Relaxed surfaces of Be2CuAlTe4 (I-4)

Miller indices refer to the conventional cell with roughly a = 5.8 Å, c = 11.6 Å. A slab's termination, or an adsorbate's site, needn't be the most stable one. Unless it was free, the lattice is the bulk crystal's, which may come from another functional.

A (102) slab (5 Al, 10 Be, 5 Cu and 20 Te atoms), relaxed in r2SCAN+rVV10 with the first 8 atoms held:
40
Lattice="5.8268 0 0 0 16.4374 0 0 0 22.6491" pbc="T T F"
Te 1.43 0.101 11.239
Be 2.913 2.044 11.298
Te 1.578 4.092 11.253
Be 2.913 6.153 11.298
Cu 2.913 10.263 11.298
Te 1.336 12.272 11.291
Al 2.913 14.372 11.298
Te 1.484 8.148 11.41
Te 1.448 4.342 6.761
Te 1.13 0.041 7.062
Te 1.483 8.242 7.089
Te 1.324 12.245 7.104
Be 2.551 6.202 7.706
Cu 2.434 14.417 7.721
Al 2.27 2.18 7.847
Be 2.497 10.336 7.751
Cu 0.238 4.003 9.039
Be 0.061 12.357 9.143
Al 5.801 8.215 9.238
Te 4.365 10.396 9.21
Te 4.472 14.36 9.185
Be 5.807 16.391 9.199
Te 4.403 2.026 9.339
Te 4.326 6.038 9.262
Te 4.271 1.942 13.333
Te 4.346 6.24 13.298
Te 4.561 10.249 13.268
Be 5.804 12.364 13.345
Al 0.003 4.07 13.421
Be 0.037 8.141 13.412
Te 4.422 14.373 13.447
Cu 0.182 0.009 13.502
Al 2.469 10.257 14.734
Be 2.451 1.936 14.904
Cu 2.436 6.047 14.9
Be 2.526 14.461 14.876
Te 1.315 12.451 15.433
Te 1.243 8.179 15.537
Te 1.326 3.919 15.633
Te 1.518 16.38 15.71

A (100) slab (4 Al, 8 Be, 4 Cu and 16 Te atoms), relaxed in r2SCAN+rVV10:
32
Lattice="5.8268 0 0 0 11.5923 0 0 0 25.8596" pbc="T T F"
Te 1.744 10.842 7.085
Te 3.795 1.261 7.258
Be 5.737 0.132 8.551
Be 2.654 2.862 8.761
Cu 2.468 9.206 8.802
Al 0.871 4.626 8.991
Te 4.184 4.364 9.939
Te 1.481 7.192 10.001
Te 4.555 10.052 9.961
Te 1.249 1.465 10.108
Be 0.071 8.614 11.435
Cu 5.714 3.066 11.506
Be 2.966 5.891 11.461
Al 2.929 11.538 11.459
Te 4.4 7.308 12.816
Te 1.595 4.332 12.903
Te 4.341 1.512 13.044
Te 1.318 10.128 12.957
Be 5.774 0.095 14.399
Be 2.842 2.818 14.424
Al 5.812 5.742 14.401
Cu 3.026 8.862 14.354
Te 1.665 7.261 15.752
Te 1.432 1.396 15.859
Te 4.186 4.256 15.898
Te 4.556 10.161 15.921
Al 2.043 10.423 16.869
Cu 0.446 3.41 17.057
Be 0.259 8.658 17.098
Be 3.003 5.928 17.309
Te 4.945 7.057 18.601
Te 1.169 5.046 18.775

A (110) slab (3 Al, 6 Be, 3 Cu and 12 Te atoms), relaxed in r2SCAN+rVV10 with the first 8 atoms held:
24
Lattice="7.1113 0 0 -2.3371 6.7163 0 0 0 24.7314" pbc="T T F"
Be 0 0 11.317
Al 2.387 3.358 11.317
Te 2.43 5.983 11.25
Te -0.078 2.455 11.383
Te -1.164 5.801 13.272
Cu 3.556 0 13.377
Be -1.169 3.358 13.377
Te 3.637 2.551 13.481
Te 0.125 2.779 6.729
Te 2.287 6.007 7.14
Be 2.098 3.668 7.692
Al 6.715 0.624 8.037
Te 3.567 2.464 9.124
Cu -1.003 3.087 9.055
Be 1.175 6.713 9.243
Te -1.097 5.82 9.358
Te 0.073 2.594 15.303
Be 2.413 3.343 15.538
Te 2.327 5.805 15.491
Al -2.306 6.679 15.524
Cu 5.568 3.624 16.916
Be 3.215 0.284 16.967
Te 3.404 2.54 17.555
Te -1.143 5.983 17.706

A (103) slab (8 Al, 16 Be, 8 Cu and 32 Te atoms), relaxed in r2SCAN+rVV10 with the first 22 atoms held:
64
Lattice="10.8846 0 0 3.1192 11.2284 0 0 0 27.1413" pbc="T T F"
Te 7.069 2.6 11.522
Te 8.628 8.214 11.522
Be 8.496 0.664 11.96
Be 10.056 6.278 11.96
Te 10.797 1.411 12.317
Te 12.357 7.025 12.317
Be 3.054 5.199 12.766
Be 4.613 10.813 12.766
Te 3.741 0.445 13.266
Te 5.3 6.059 13.266
Cu 6.936 4.12 13.571
Cu 8.496 9.735 13.571
Te 9.259 5.113 13.957
Te 10.818 10.727 13.957
Al 10.819 3.042 14.376
Al 12.379 8.656 14.376
Te 2.39 3.9 14.742
Te 3.949 9.514 14.742
Be 3.817 1.963 15.181
Be 5.377 7.577 15.181
Te 6.118 2.71 15.538
Te 7.678 8.325 15.538
Te 8.002 2.799 7.357
Te 9.394 8.265 7.382
Te 1.021 1.288 7.909
Cu 6.042 1.519 7.942
Te 2.564 6.868 7.994
Al 10.961 6.691 8.523
Al 9.472 1.12 8.649
Te 6.155 5.831 8.979
Te 4.547 0.047 9.152
Be 3.85 5.331 9.231
Be 5.3 10.942 9.175
Be 7.669 3.986 9.512
Be 9.282 9.404 9.461
Te 9.998 4.761 10.032
Te 11.568 10.382 10.025
Cu 11.467 2.61 10.122
Cu 13.08 8.262 10.162
Te 2.946 3.737 10.73
Te 4.531 9.365 10.746
Al 6.192 7.315 11.131
Al 4.623 1.754 11.195
Be 7.692 0.907 15.968
Be 9.215 6.492 16.042
Te 9.979 1.686 16.458
Te 11.545 7.3 16.459
Cu 2.239 5.288 16.929
Cu 3.789 10.902 16.936
Te 4.566 6.402 17.149
Te 3.016 0.777 17.155
Al 6.207 4.367 17.649
Al 7.642 9.864 17.712
Be 10.282 3.581 17.895
Te 10.185 10.73 17.895
Be 11.981 9.111 17.955
Te 8.631 5.284 18.082
Be 3.156 2.659 18.669
Be 4.818 8.267 18.719
Te 1.358 4.1 19.039
Te 3 9.718 19.088
Cu 6.393 1.422 19.207
Te 5.141 3.382 19.837
Te 6.836 8.746 19.811

A (110) slab (6 Al, 12 Be, 6 Cu and 24 Te atoms), relaxed in r2SCAN+rVV10:
48
Lattice="8.2403 0 0 0 11.5923 0 0 0 26.7533" pbc="T T F"
Te 2.372 1.443 6.722
Te 6.215 1.55 7.175
Be 4.2 0.427 7.756
Al 0.314 0.934 8.166
Te 8.11 4.252 8.99
Cu 1.932 2.649 9.075
Be 6.034 2.978 9.222
Te 4.021 4.263 9.192
Te 4.126 10.064 9.152
Te 0.109 10.136 9.342
Cu 6.233 8.916 9.809
Be 2.106 9 9.793
Al 0.019 5.572 11.194
Be 4.092 5.558 11.174
Te 2.162 7.137 11.217
Te 1.968 1.348 11.347
Te 6.292 1.452 11.251
Te 6.085 7.056 11.427
Al 4.193 11.519 11.413
Be 8.205 11.512 11.432
Te 4.051 4.181 13.239
Cu 2.049 8.589 13.329
Te 8.144 9.985 13.316
Be 2.07 2.758 13.356
Cu 6.192 2.793 13.425
Te 0.096 4.189 13.437
Be 6.17 8.555 13.397
Te 4.19 9.978 13.514
Te 2.155 1.26 15.326
Be 0.036 5.716 15.321
Al 4.047 5.723 15.34
Te 6.272 7.145 15.406
Te 6.079 1.34 15.536
Te 1.948 7.248 15.502
Be 4.148 11.354 15.579
Al 8.222 11.368 15.559
Cu 2.008 3.12 16.944
Be 6.134 3.204 16.961
Te 8.131 4.34 17.412
Be 2.206 8.774 17.531
Te 4.114 4.268 17.601
Te 4.219 10.059 17.561
Cu 6.308 8.445 17.679
Te 0.13 10.048 17.763
Al 7.926 6.73 18.587
Be 4.04 6.223 18.998
Te 2.026 7.346 19.578
Te 5.869 7.239 20.031
